Relaxed structures from a DFT study of a single Ni adatom on Ni(110)

They can include metastable forms and reference structures, such as a clean host or a free molecule. Learned potentials proposed many of the starting structures, and made any amorphous part.

A clean slab (Ni84, net moment 66.6 μB), relaxed in r2SCAN+rVV10 with the first 36 atoms held:
84
Lattice="9.8031 0 0 0 10.3977 0 0 0 22.9" pbc="T T F"
Ni 0 0 2
Ni 2.451 0 2
Ni 4.902 0 2
Ni 7.352 0 2
Ni 0 3.466 2
Ni 2.451 3.466 2
Ni 4.902 3.466 2
Ni 7.352 3.466 2
Ni 0 6.932 2
Ni 2.451 6.932 2
Ni 4.902 6.932 2
Ni 7.352 6.932 2
Ni 1.225 1.733 3.225
Ni 3.676 1.733 3.225
Ni 6.127 1.733 3.225
Ni 8.578 1.733 3.225
Ni 1.225 5.199 3.225
Ni 3.676 5.199 3.225
Ni 6.127 5.199 3.225
Ni 8.578 5.199 3.225
Ni 1.225 8.665 3.225
Ni 3.676 8.665 3.225
Ni 6.127 8.665 3.225
Ni 8.578 8.665 3.225
Ni 0 0 4.451
Ni 2.451 0 4.451
Ni 4.902 0 4.451
Ni 7.352 0 4.451
Ni 0 3.466 4.451
Ni 2.451 3.466 4.451
Ni 4.902 3.466 4.451
Ni 7.352 3.466 4.451
Ni 0 6.932 4.451
Ni 2.451 6.932 4.451
Ni 4.902 6.932 4.451
Ni 7.352 6.932 4.451
Ni 1.225 1.714 5.68
Ni 3.676 1.714 5.68
Ni 6.127 1.714 5.68
Ni 8.578 1.714 5.68
Ni 1.225 5.217 5.68
Ni 3.676 5.217 5.68
Ni 6.127 5.217 5.68
Ni 8.578 5.217 5.68
Ni 1.225 8.665 5.689
Ni 3.676 8.665 5.689
Ni 6.127 8.665 5.689
Ni 8.578 8.665 5.689
Ni 0 0.005 6.923
Ni 2.451 0.005 6.923
Ni 4.902 0.005 6.923
Ni 7.352 0.005 6.923
Ni 0 3.466 6.865
Ni 2.451 3.466 6.865
Ni 4.902 3.466 6.865
Ni 7.352 3.466 6.865
Ni 0 6.926 6.923
Ni 2.451 6.926 6.923
Ni 4.902 6.926 6.923
Ni 7.352 6.926 6.923
Ni 1.225 1.757 8.171
Ni 3.676 1.757 8.171
Ni 6.127 1.757 8.171
Ni 8.578 1.757 8.171
Ni 1.225 5.175 8.171
Ni 3.676 5.175 8.171
Ni 6.127 5.175 8.171
Ni 8.578 5.175 8.171
Ni 1.225 8.665 8.168
Ni 3.676 8.665 8.168
Ni 6.127 8.665 8.168
Ni 8.578 8.665 8.168
Ni 0 0.012 9.296
Ni 2.451 0.012 9.296
Ni 4.902 0.012 9.296
Ni 7.352 0.012 9.296
Ni 0 3.466 9.293
Ni 2.451 3.466 9.293
Ni 4.902 3.466 9.293
Ni 7.352 3.466 9.293
Ni 0 6.92 9.296
Ni 2.451 6.92 9.296
Ni 4.902 6.92 9.296
Ni 7.352 6.92 9.296

A clean slab (Ni84, net moment 60.4 μB), relaxed in RPBE with the first 36 atoms held:
84
Lattice="10.0511 0 0 0 10.6608 0 0 0 23.4794" pbc="T T F"
Ni 0 0 2.051
Ni 2.513 0 2.051
Ni 5.026 0 2.051
Ni 7.538 0 2.051
Ni 0 3.554 2.051
Ni 2.513 3.554 2.051
Ni 5.026 3.554 2.051
Ni 7.538 3.554 2.051
Ni 0 7.107 2.051
Ni 2.513 7.107 2.051
Ni 5.026 7.107 2.051
Ni 7.538 7.107 2.051
Ni 1.256 1.777 3.307
Ni 3.769 1.777 3.307
Ni 6.282 1.777 3.307
Ni 8.795 1.777 3.307
Ni 1.256 5.33 3.307
Ni 3.769 5.33 3.307
Ni 6.282 5.33 3.307
Ni 8.795 5.33 3.307
Ni 1.256 8.884 3.307
Ni 3.769 8.884 3.307
Ni 6.282 8.884 3.307
Ni 8.795 8.884 3.307
Ni 0 0 4.563
Ni 2.513 0 4.563
Ni 5.026 0 4.563
Ni 7.538 0 4.563
Ni 0 3.554 4.563
Ni 2.513 3.554 4.563
Ni 5.026 3.554 4.563
Ni 7.538 3.554 4.563
Ni 0 7.107 4.563
Ni 2.513 7.107 4.563
Ni 5.026 7.107 4.563
Ni 7.538 7.107 4.563
Ni 1.256 1.777 5.821
Ni 3.769 1.777 5.821
Ni 6.282 1.777 5.821
Ni 8.795 1.777 5.821
Ni 1.256 5.33 5.821
Ni 3.769 5.33 5.821
Ni 6.282 5.33 5.821
Ni 8.795 5.33 5.821
Ni 1.256 8.884 5.821
Ni 3.769 8.884 5.821
Ni 6.282 8.884 5.821
Ni 8.795 8.884 5.821
Ni 0 0 7.067
Ni 2.513 0 7.067
Ni 5.026 0 7.067
Ni 7.538 0 7.067
Ni 0 3.554 7.067
Ni 2.513 3.554 7.067
Ni 5.026 3.554 7.067
Ni 7.538 3.554 7.067
Ni 0 7.107 7.067
Ni 2.513 7.107 7.067
Ni 5.026 7.107 7.067
Ni 7.538 7.107 7.067
Ni 1.256 1.777 8.366
Ni 3.769 1.777 8.366
Ni 6.282 1.777 8.366
Ni 8.795 1.777 8.366
Ni 1.256 5.33 8.366
Ni 3.769 5.33 8.366
Ni 6.282 5.33 8.366
Ni 8.795 5.33 8.366
Ni 1.256 8.884 8.366
Ni 3.769 8.884 8.366
Ni 6.282 8.884 8.366
Ni 8.795 8.884 8.366
Ni 0 0 9.489
Ni 2.513 0 9.489
Ni 5.026 0 9.489
Ni 7.538 0 9.489
Ni 0 3.554 9.489
Ni 2.513 3.554 9.489
Ni 5.026 3.554 9.489
Ni 7.538 3.554 9.489
Ni 0 7.107 9.489
Ni 2.513 7.107 9.489
Ni 5.026 7.107 9.489
Ni 7.538 7.107 9.489
